Relaxed structures: P-3m1 PtTe2(0001) on Pmn21 Cu3AsS4(010)

6 cells of PtTe2(0001) on 2 of Cu3AsS4(010), with [1-100] along [100]; the film is strained by +4.8% and +0.7% in the plane and −3.7% along its normal. The learned potential PET-MAD placed the film on the substrate, for up to three pairs of terminations. DFT then relaxed up to 6 Å on each side of the interface, with the rest of the substrate held and the rest of the film rigid, and the same atoms of each slab alone.

The interface (16 As, 48 Cu, 18 Pt, 64 S and 36 Te atoms), relaxed in r2SCAN+rVV10:
182
Lattice="0 7.3351 0 -12.2147 0 0 0 0 53.76" pbc="T T F"
S -11.546 1.859 7.336
S -5.438 1.859 7.336
S -11.544 5.47 7.338
S -5.437 5.47 7.338
Cu -9.489 1.772 8.053
Cu -3.382 1.772 8.053
Cu -9.488 5.554 8.054
Cu -3.381 5.554 8.054
S -8.39 3.664 8.312
S -2.282 3.664 8.312
As -6.136 3.664 8.419
As -0.029 3.664 8.419
Cu -12.137 7.332 8.546
Cu -6.029 7.332 8.546
S -8.333 7.331 8.652
S -2.226 7.331 8.652
S -11.462 3.672 10.539
Cu -9.183 3.666 10.487
S -5.355 3.672 10.539
Cu -3.075 3.666 10.487
S -11.416 7.334 10.717
As -9.173 7.333 10.732
S -5.309 7.334 10.717
As -3.065 7.333 10.732
S -8.408 1.86 11.723
Cu -6.151 1.872 11.657
S -2.3 1.86 11.723
Cu -0.043 1.872 11.657
S -8.411 5.471 11.724
Cu -6.153 5.469 11.662
S -2.304 5.471 11.724
Cu -0.045 5.469 11.662
S -11.461 1.839 13.789
Cu -9.205 1.821 13.848
S -5.354 1.839 13.789
Cu -3.098 1.821 13.848
S -11.461 5.497 13.789
Cu -9.205 5.515 13.848
S -5.354 5.497 13.789
Cu -3.098 5.515 13.848
S -8.344 3.668 14.831
S -2.236 3.668 14.831
S -8.382 0 14.94
Cu -6.113 0 14.933
S -2.275 0 14.94
Cu -0.006 0 14.933
As -12.213 3.668 14.858
As -6.106 3.668 14.858
S -11.436 3.668 16.948
S -5.329 3.668 16.948
As -9.159 0 17.03
As -3.052 0 17.03
Cu -9.167 3.668 16.955
Cu -3.06 3.668 16.955
S -11.397 0 17.057
S -5.29 0 17.057
Cu -6.151 1.847 18.04
Cu -0.044 1.847 18.04
Cu -6.151 5.488 18.04
Cu -0.044 5.488 18.04
S -8.408 1.829 18.1
S -2.3 1.829 18.1
S -8.408 5.506 18.1
S -2.3 5.506 18.1
S -11.461 1.839 20.171
Cu -9.205 1.821 20.231
S -5.354 1.839 20.171
Cu -3.098 1.821 20.231
S -11.461 5.497 20.171
Cu -9.205 5.515 20.231
S -5.354 5.497 20.171
Cu -3.098 5.515 20.231
As -12.213 3.668 21.241
S -8.344 3.668 21.214
As -6.106 3.668 21.241
S -2.236 3.668 21.214
S -8.382 0 21.323
Cu -6.113 0 21.316
S -2.275 0 21.323
Cu -0.006 0 21.316
S -11.436 3.668 23.331
Cu -9.167 3.668 23.338
S -5.329 3.668 23.331
Cu -3.06 3.668 23.338
S -11.397 0 23.439
As -9.159 0 23.413
S -5.29 0 23.439
As -3.052 0 23.413
Cu -6.151 1.847 24.423
Cu -0.044 1.847 24.423
Cu -6.151 5.488 24.423
Cu -0.044 5.488 24.423
S -8.408 1.829 24.482
S -2.3 1.829 24.482
S -8.408 5.506 24.482
S -2.3 5.506 24.482
S -11.484 1.818 26.562
Cu -9.233 1.826 26.604
S -5.376 1.805 26.562
Cu -3.127 1.82 26.607
S -11.488 5.509 26.566
Cu -9.242 5.534 26.602
S -5.37 5.51 26.56
Cu -3.119 5.513 26.607
S -8.366 3.683 27.529
As -6.121 3.666 27.606
S -2.27 3.666 27.57
As -0.026 3.659 27.622
S -8.39 0.008 27.652
S -2.308 0 27.674
Cu -0.037 -0.001 27.736
Cu -6.117 7.323 27.765
S -5.319 3.615 29.718
Cu -9.15 3.716 29.65
Cu -3.047 3.691 29.707
As -9.142 0.026 29.755
S -11.417 3.655 29.752
As -3.083 7.329 29.788
S -11.4 0.025 29.853
S -5.338 7.1 29.909
Cu -6.301 1.686 30.206
Cu -0.24 5.51 30.343
Cu -0.285 1.841 30.447
S -8.418 1.873 30.772
S -2.426 1.835 30.872
Cu -6.326 5.253 30.924
S -8.531 5.533 30.856
S -2.354 5.534 30.891
Te -6.232 4.048 33.395
Te -0.136 0.253 33.542
Te -10.341 3.878 33.526
Te -8.275 0.216 33.603
Te -4.205 0.23 33.562
Te -2.149 3.862 33.591
Pt -6.241 1.461 34.84
Pt -4.202 5.162 34.849
Pt -10.317 1.48 34.879
Pt -2.171 1.476 34.898
Pt -0.133 5.143 34.867
Pt -8.285 5.154 34.854
Te -8.259 2.727 36.139
Te -4.23 2.737 36.142
Te -6.246 6.384 36.139
Te -0.13 2.726 36.178
Te -10.313 6.388 36.159
Te -2.169 6.381 36.174
Te -8.278 0.333 38.646
Te -4.207 0.333 38.646
Te -0.135 0.333 38.646
Te -10.314 4.001 38.646
Te -6.243 4.001 38.646
Te -2.171 4.001 38.646
Pt -10.314 1.566 39.953
Pt -6.243 1.566 39.953
Pt -2.171 1.566 39.953
Pt -8.279 5.233 39.953
Pt -4.207 5.233 39.953
Pt -0.135 5.233 39.953
Te -8.278 2.798 41.26
Te -4.207 2.798 41.26
Te -0.135 2.798 41.26
Te -10.314 6.466 41.26
Te -6.243 6.466 41.26
Te -2.171 6.466 41.26
Te -8.283 0.441 43.824
Te -4.212 0.441 43.824
Te -0.14 0.441 43.824
Te -10.319 4.108 43.824
Te -6.248 4.108 43.824
Te -2.176 4.108 43.824
Pt -10.321 1.677 45.131
Pt -6.25 1.677 45.131
Pt -2.178 1.677 45.131
Pt -8.285 5.344 45.131
Pt -4.214 5.344 45.131
Pt -0.142 5.344 45.131
Te -8.286 2.921 46.453
Te -4.214 2.921 46.453
Te -0.142 2.921 46.453
Te -10.321 6.588 46.453
Te -6.25 6.588 46.453
Te -2.178 6.588 46.453

The strained slab of P-3m1 PtTe2(0001) alone (18 Pt and 36 Te atoms), relaxed in r2SCAN+rVV10:
54
Lattice="0 7.3351 0 -12.2147 0 0 0 0 26.88" pbc="T T F"
Te -8.321 0.233 6.976
Te -4.25 0.233 6.975
Te -0.178 0.233 6.976
Te -10.357 3.901 6.975
Te -6.286 3.901 6.976
Te -2.214 3.901 6.976
Pt -10.357 1.483 8.303
Pt -6.285 1.483 8.303
Pt -2.214 1.483 8.302
Pt -8.322 5.15 8.303
Pt -4.25 5.151 8.303
Pt -0.178 5.151 8.302
Te -8.321 2.734 9.593
Te -4.25 2.735 9.593
Te -0.178 2.735 9.593
Te -10.357 6.402 9.593
Te -6.286 6.402 9.593
Te -2.214 6.402 9.593
Te -8.321 0.368 12.14
Te -4.25 0.368 12.14
Te -0.178 0.368 12.14
Te -10.357 4.036 12.14
Te -6.285 4.036 12.14
Te -2.214 4.036 12.14
Pt -10.357 1.601 13.447
Pt -6.285 1.601 13.447
Pt -2.214 1.601 13.447
Pt -8.321 5.268 13.447
Pt -4.25 5.268 13.447
Pt -0.178 5.268 13.447
Te -8.321 2.834 14.754
Te -4.249 2.834 14.754
Te -0.178 2.834 14.754
Te -10.357 6.501 14.754
Te -6.285 6.501 14.754
Te -2.214 6.501 14.754
Te -8.326 0.476 17.318
Te -4.254 0.476 17.318
Te -0.183 0.476 17.318
Te -10.362 4.143 17.318
Te -6.29 4.143 17.318
Te -2.219 4.143 17.318
Pt -10.363 1.712 18.625
Pt -6.292 1.712 18.625
Pt -2.22 1.712 18.625
Pt -8.328 5.379 18.625
Pt -4.256 5.379 18.625
Pt -0.185 5.379 18.625
Te -8.328 2.956 19.947
Te -4.256 2.956 19.947
Te -0.185 2.956 19.947
Te -10.364 6.623 19.947
Te -6.292 6.623 19.947
Te -2.221 6.623 19.947
